Relaxed structures: C2/c Y2SiO5(11-1) on R-3c Al2O3(0001)

1 cell of Y2SiO5(11-1) on 4 of Al2O3(0001), with [1-10] along [10-10]; the film is strained by +3.6% and −0.6% in the plane and −1.5% along its normal. The learned potential PET-MAD placed the film on the substrate, for up to three pairs of terminations. DFT then relaxed up to 6 Å on each side of the interface, with the rest of the substrate held and the rest of the film rigid, and the same atoms of each slab alone.

The strained slab of C2/c Y2SiO5(11-1) alone (80 O, 16 Si and 32 Y atoms), relaxed in r2SCAN+rVV10:
128
Lattice="0 8.2256 0 -9.4981 0 0 0 0 34.56" pbc="T T F"
O -1.822 5.123 6.543
O -6.35 2.429 6.66
Y -9.26 5.671 6.814
O -4.233 4.156 7.321
O -7.547 6.949 7.273
Y -1.973 3.002 7.365
Si -5.026 2.756 7.52
O -3.787 1.679 7.601
O -9.194 3.773 7.727
O -0.626 1.053 8.065
Y -3.225 5.912 8.14
Y -7.886 2.005 8.155
O -0.608 6.558 8.623
O -5.146 6.968 8.649
Si -6.785 6.922 8.699
O -5.672 2.645 9.051
Si -1.055 8.084 9.106
O -2.098 4.133 9.188
O -2.657 7.862 9.322
O -7.098 0.157 9.476
O -7.268 5.61 9.572
Y -4.652 0.704 9.875
Y -9.369 4.768 10.017
O -8.212 2.904 10.226
O -0.426 0.118 10.583
Si -2.718 3.752 10.671
O -3.005 2.179 10.802
Y -6.203 3.885 10.792
O -4.048 4.682 10.815
Y -8.05 1.007 11.436
O -1.512 4.363 11.569
O -5.981 1.869 11.678
O -4.179 7.971 11.892
O -8.622 5.445 12.05
Y -2.059 0.573 12.111
O -6.079 5.136 12.723
Y -3.938 5.919 12.755
O -7.147 7.627 12.75
O -0.225 1.675 12.853
Si -7.415 6.046 12.96
O -1.955 6.894 13.307
Y -5.468 0.842 13.553
Y -0.768 5.02 13.587
O -2.921 4.129 13.838
O -3.019 1.369 14.046
O -7.485 1.823 14.219
Si -9.108 1.729 14.359
O -7.954 5.694 14.476
O -4.553 7.105 14.581
Si -3.4 2.843 14.698
O -5.023 2.748 14.836
O -9.488 3.203 15.012
O -0.091 0.441 15.216
Y -7.039 3.732 15.503
Y -2.241 7.778 15.467
O -1.054 5.903 15.746
Si -5.091 6.751 16.097
O -2.784 2.899 16.204
O -5.358 5.17 16.304
Y -8.57 6.881 16.301
O -6.428 7.658 16.336
Y -0.95 4.002 16.945
O -3.886 7.353 17.008
O -8.33 4.83 17.166
O -6.552 2.699 17.399
O -1.497 0.172 17.557
Y -4.433 3.526 17.619
O -8.452 8.09 18.23
Y -6.312 0.646 18.263
O -0.023 2.355 18.258
O -2.599 4.628 18.36
Si -0.29 0.774 18.468
O -4.329 1.621 18.814
Y -7.841 3.795 19.06
Y -3.141 7.974 19.095
O -5.295 7.082 19.346
O -5.393 4.322 19.554
O -0.36 4.776 19.727
Si -1.984 4.683 19.866
O -0.83 0.421 19.984
O -6.926 1.832 20.088
Si -5.774 5.796 20.206
O -7.397 5.701 20.344
O -2.363 6.156 20.52
O -2.464 3.395 20.723
Y -4.615 2.506 20.975
Y -9.412 6.686 21.011
O -3.427 0.631 21.254
Si -7.465 1.479 21.605
O -5.157 5.852 21.712
Y -1.445 1.609 21.809
O -8.802 2.386 21.844
O -7.731 8.124 21.812
O -6.26 2.081 22.516
Y -3.323 6.956 22.453
O -1.205 7.783 22.674
O -8.897 5.655 22.876
O -3.865 3.158 22.993
Y -6.829 6.525 23.135
O -1.333 2.843 23.748
Y -8.676 3.641 23.778
O -2.382 5.347 23.761
Si -2.663 3.774 23.892
O -4.952 7.412 23.978
O -6.665 4.626 24.339
Y -5.511 2.763 24.546
Y -0.739 6.825 24.699
O -7.615 1.916 24.991
O -7.775 7.368 25.096
O -2.727 7.897 25.241
O -3.281 3.389 25.376
O -9.207 4.884 25.511
Si -4.328 7.668 25.458
Si -8.095 0.606 25.871
O -0.235 0.555 25.916
O -4.784 0.966 25.934
Y -2.15 1.62 26.425
Y -6.991 5.522 26.42
O -4.76 6.472 26.498
O -5.676 3.754 26.85
Si -0.356 4.779 27.044
O -1.592 5.862 26.958
O -1.155 3.384 27.241
Y -3.413 4.527 27.196
O -7.342 0.585 27.299
Y -5.603 1.849 27.749
O -8.533 5.096 27.907
O -3.546 2.396 28.032
